Relaxed surfaces of Ba2SrTi2O7 (I4/mmm)

Miller indices refer to the conventional cell with roughly a = 4.0 Å, c = 21.4 Å. A slab's termination, or an adsorbate's site, needn't be the most stable one. Unless it was free, the lattice is the bulk crystal's, which may come from another functional.

A (110) slab (12 Ba, 42 O, 6 Sr and 12 Ti atoms), relaxed in r2SCAN+rVV10 with the first 28 atoms held:
72
Lattice="5.5893 0 0 -2.7946 10.5433 0 0 0 32.5678" pbc="T T F"
O 1.397 1.917 13.489
O 4.192 1.917 13.489
O -1.397 8.626 13.489
O 1.397 8.626 13.489
Sr 0 0 14.887
O 2.795 0 14.887
Ti 2.795 1.953 14.887
Ba 0 3.859 14.887
O 2.795 3.914 14.887
O 0 6.63 14.887
Ba 2.795 6.685 14.887
Ti 0 8.59 14.887
O 1.397 1.917 16.284
O 4.192 1.917 16.284
O -1.397 8.626 16.284
O 1.397 8.626 16.284
O 0 0 17.681
Sr 2.795 0 17.681
Ti 0 1.953 17.681
O 0 3.914 17.681
Ba 2.795 3.859 17.681
O 2.795 6.63 17.681
Ba 0 6.685 17.681
Ti 2.795 8.59 17.681
O 1.397 1.917 19.079
O 4.192 1.917 19.079
O -1.397 8.626 19.079
O 1.397 8.626 19.079
O 4.534 1.88 8.211
O 1.739 8.663 8.211
O 2.557 0 9.04
O 2.757 3.766 9.217
Ba 0.102 3.908 9.196
Ba 2.897 6.636 9.196
O -0.037 6.777 9.217
Ti 3.118 1.883 9.26
Ti 0.323 8.66 9.26
Sr 0.113 0 9.411
O 1.273 1.926 10.624
O -1.522 8.618 10.624
O 4.086 1.788 10.808
O 1.291 8.755 10.808
O -0.033 3.927 12.003
O 2.762 6.616 12.003
O 0.042 0 12.133
Ti 0.069 1.95 12.07
Ba 2.811 3.836 12.06
Ba 0.016 6.707 12.06
Ti 2.864 8.593 12.07
Sr 2.82 0 12.184
Sr 0.025 0 20.384
O 2.837 0 20.435
Ti 2.864 1.95 20.498
Ba 0.016 3.836 20.508
Ba 2.811 6.707 20.508
Ti 0.069 8.593 20.498
O 2.762 3.927 20.564
O -0.033 6.616 20.564
O 1.291 1.788 21.76
O -1.504 8.755 21.76
O 4.067 1.926 21.944
O 1.273 8.618 21.944
Sr 2.908 0 23.157
Ti 0.323 1.883 23.308
Ti 3.118 8.66 23.308
O -0.037 3.766 23.35
Ba 2.897 3.908 23.372
Ba 0.102 6.636 23.372
O 2.757 6.777 23.35
O 5.351 0 23.527
O 1.739 1.88 24.357
O -1.056 8.663 24.357
